Relaxed structures: In0.125Ga0.875As/In0.3125Al0.0625Ga0.625As on In0.125Al0.875As(001)

Each layer is strained to the substrate's lattice, and an alloy is one quasirandom cell.

Bulk In0.3125Al0.0625Ga0.625As, strained in its (001) plane (In0.3125Al0.0625Ga0.625As), relaxed in r2SCAN+rVV10:
{"group": "Pm", "cell": {"a": 8.086, "b": 8.086, "c": 11.707, "beta": 90.0}, "sites": [["Al", "1b", 0.9956, 0.5, 0.0581], ["As", "1a", 0.2483, 0, 0.4552], ["As", "1a", 0.2633, 0, 0.9324], ["As", "1a", 0.7381, 0, 0.9284], ["As", "1a", 0.7515, 0, 0.4399], ["As", "1b", 0.2383, 0.5, 0.9302], ["As", "1b", 0.2626, 0.5, 0.4471], ["As", "1b", 0.737, 0.5, 0.4318], ["As", "1b", 0.7614, 0.5, 0.9264], ["As", "2c", 0.5024, 0.2517, 0.6874], ["As", "2c", 0.5109, 0.2368, 0.1852], ["As", "2c", 0.9882, 0.2621, 0.1873], ["As", "2c", 0.9986, 0.2377, 0.6948], ["Ga", "1a", 0.5044, 0, 0.5672], ["Ga", "1a", 0.5049, 0, 0.0579], ["Ga", "1a", 0.9952, 0, 0.5679], ["Ga", "1b", 0.5051, 0.5, 0.5661], ["Ga", "2c", 0.2528, 0.2481, 0.8105], ["Ga", "2c", 0.7476, 0.2475, 0.3141], ["Ga", "2c", 0.748, 0.2483, 0.8102], ["In", "1a", 0.9971, 0, 0.0587], ["In", "1b", 0.5032, 0.5, 0.0578], ["In", "1b", 0.9945, 0.5, 0.5666], ["In", "2c", 0.2513, 0.2467, 0.3146]]}

A superlattice of the two layers (2 Al, 48 As, 33 Ga and 13 In atoms), relaxed in r2SCAN:
96
Lattice="8.0865 0 0 0 8.0865 0 0 0 34.6487" pbc="T T T"
Ga 0.025 4.123 0.704
In 0.023 8.021 0.742
Ga 4.014 8.018 0.728
Ga 4.023 4.104 0.75
As 6.078 4.176 2.079
As 2.014 4.081 2.176
As 5.964 7.962 2.164
As 2.115 8.065 2.262
Ga 2.037 2.045 3.591
In 6.053 2.046 3.561
Ga 6.047 6.048 3.632
Ga 2.035 6.053 3.64
As 4.043 6.05 5.043
As 8.083 6.066 5.017
As 0.085 2.021 5.058
As 3.96 2.032 5.08
Ga 4.029 4.049 6.435
Ga 0.014 4.051 6.429
Ga 0.014 8.079 6.433
Ga 4.028 8.078 6.44
As 6.067 0.003 7.825
As 6.051 4.039 7.8
As 2.034 4.052 7.822
As 2.018 8.077 7.847
Ga 2.036 2.037 9.215
Ga 6.049 2.037 9.213
Ga 2.034 6.049 9.213
Ga 6.048 6.049 9.21
As 4.042 2.013 10.641
As 0 2.119 10.567
As 0.009 5.968 10.555
As 4.028 6.072 10.629
Ga 4.032 4.049 12.017
In 0.018 8.082 12.032
Ga 0.02 4.05 12.054
Ga 4.024 8.079 12.056
As 6.048 4.11 13.394
As 2.05 4.029 13.475
As 5.982 8.012 13.482
As 2.1 0.017 13.562
Ga 2.051 6.047 14.885
Ga 6.039 6.04 14.879
Ga 2.052 2.042 14.953
In 6.039 2.041 14.963
As 0.001 5.992 16.227
As 4.046 6.125 16.297
As 0.101 2.112 16.414
As 3.944 1.933 16.486
Ga 0.025 4.119 17.788
In 0.02 8.028 17.841
In 4.029 4.095 17.898
Al 4.023 8.007 17.857
As 6.204 4.14 19.298
As 1.89 4.163 19.34
As 5.974 7.976 19.326
As 2.114 7.956 19.368
In 1.987 2.031 20.803
In 6.101 2.029 20.797
Ga 6.096 6.041 20.816
Ga 1.994 6.043 20.861
As 4.055 5.956 22.192
As 4.046 2.128 22.339
As 8.078 6.076 22.298
As 8.085 2.006 22.448
Ga 4.047 4.078 23.746
In 4.048 8.051 23.744
Ga 8.084 4.071 23.758
Ga 8.084 8.053 23.765
As 2.034 4.06 25.153
As 6.054 4.058 25.157
As 1.92 8.077 25.235
As 6.168 8.078 25.24
Ga 2.001 2.042 26.583
Ga 6.086 2.042 26.583
Ga 2.001 6.05 26.581
Ga 6.086 6.049 26.581
As 4.044 6.166 27.917
As 4.045 1.917 27.955
As 8.084 2.135 28.013
As 8.086 5.965 27.975
In 4.047 4.063 29.413
Ga 8.082 4.078 29.496
Al 4.046 8.056 29.454
In 8.081 8.071 29.484
As 1.96 4.116 30.93
As 6.126 4.126 30.948
As 2.129 8.007 30.957
As 5.956 7.998 30.975
Ga 2.042 6.045 32.399
Ga 6.037 6.046 32.443
In 2.049 2.034 32.466
In 6.035 2.034 32.472
As 0.019 6 33.775
As 4.014 6.042 33.878
As 0.001 2.107 34.02
As 4.039 2.027 34.118
